Relaxed structures: P42/mnm SnO2(110) on Pm-3m SrTiO3(110)

3 cells of SnO2(110) on 3 of SrTiO3(110), with [1-10] along [1-11]; the film is strained by +0.6% and −0.6% in the plane and +0.4% along its normal. The learned potential PET-MAD placed the film on the substrate, for up to three pairs of terminations. DFT then relaxed up to 6 Å on each side of the interface, with the rest of the substrate held and the rest of the film rigid, and the same atoms of each slab alone.

The strained slab of P42/mnm SnO2(110) alone (72 O and 36 Sn atoms), relaxed in r2SCAN+rVV10:
108
Lattice="3.902 5.5182 0 -7.804 5.5182 0 0 0 33.6" pbc="T T F"
O 0.57 0.893 7.036
O -2.031 2.733 7.036
O -4.633 4.572 7.036
Sn -0.731 1.812 8.207
O 0.495 3.548 8.232
Sn -3.333 3.652 8.207
O -2.106 5.387 8.232
Sn -5.934 5.491 8.207
O 1.943 5.596 8.228
O -4.708 7.227 8.232
O -0.658 7.435 8.228
O -3.259 9.274 8.228
Sn 2.52 3.652 8.479
Sn -0.081 5.492 8.479
Sn -2.683 7.331 8.479
O 0.569 0.892 9.66
O -2.032 2.731 9.66
O -4.633 4.571 9.66
O 2.522 3.655 10.467
O -0.079 5.495 10.467
O -2.68 7.334 10.467
Sn 0.571 0.895 11.701
Sn -2.03 2.735 11.701
Sn -4.632 4.574 11.701
O 0.036 2.898 11.752
Sn 1.221 4.574 11.792
O -2.565 4.738 11.752
O 2.406 6.25 11.755
Sn -1.38 6.414 11.792
O -5.167 6.577 11.752
O -0.195 8.09 11.754
Sn -3.981 8.253 11.792
O -2.796 9.929 11.755
O 2.522 3.655 13.054
O -0.079 5.495 13.054
O -2.68 7.334 13.054
O 0.573 0.898 13.802
O -2.029 2.737 13.802
O -4.63 4.577 13.802
Sn -0.727 1.819 15.115
O 0.468 3.503 15.113
Sn -3.328 3.659 15.115
Sn 2.525 3.658 15.114
O -2.133 5.342 15.113
Sn -5.93 5.498 15.115
Sn -0.077 5.497 15.114
O 1.98 5.653 15.116
O -4.735 7.182 15.113
Sn -2.678 7.337 15.114
O -0.621 7.493 15.116
O -3.222 9.332 15.116
O 0.571 0.896 16.426
O -2.03 2.735 16.426
O -4.631 4.575 16.426
O 2.523 3.657 17.175
O -0.078 5.496 17.175
O -2.679 7.336 17.175
Sn 0.574 0.899 18.487
Sn -2.027 2.738 18.487
O 0.029 2.894 18.488
Sn -4.629 4.578 18.487
Sn 1.224 4.578 18.487
O -2.572 4.733 18.488
O 2.419 6.262 18.485
Sn -1.377 6.418 18.487
O -5.173 6.573 18.488
O -0.182 8.101 18.485
Sn -3.979 8.257 18.487
O -2.784 9.941 18.485
O 2.522 3.655 19.799
O -0.079 5.495 19.799
O -2.68 7.334 19.799
O 0.573 0.898 20.547
O -2.029 2.737 20.547
O -4.63 4.577 20.547
Sn -0.73 1.815 21.808
O 0.456 3.493 21.848
Sn -3.331 3.655 21.808
O -2.145 5.332 21.848
Sn -5.933 5.494 21.808
O -4.747 7.172 21.848
Sn 2.521 3.654 21.898
Sn -0.08 5.493 21.898
O 1.985 5.655 21.852
Sn -2.682 7.332 21.898
O -0.616 7.495 21.852
O -3.217 9.334 21.852
O 0.57 0.894 23.132
O -2.032 2.734 23.132
O -4.633 4.573 23.132
O 2.521 3.65 23.946
O -0.081 5.489 23.946
O -2.682 7.329 23.946
Sn 0.568 0.892 25.127
Sn -2.033 2.731 25.127
Sn -4.635 4.571 25.127
O -0.01 2.833 25.396
Sn 1.219 4.571 25.394
O -2.611 4.673 25.396
O 2.446 6.307 25.385
Sn -1.382 6.41 25.394
O -5.212 6.512 25.396
O -0.155 8.146 25.385
Sn -3.984 8.25 25.394
O -2.756 9.986 25.385
O 2.52 3.651 26.565
O -0.081 5.49 26.565
O -2.683 7.33 26.565
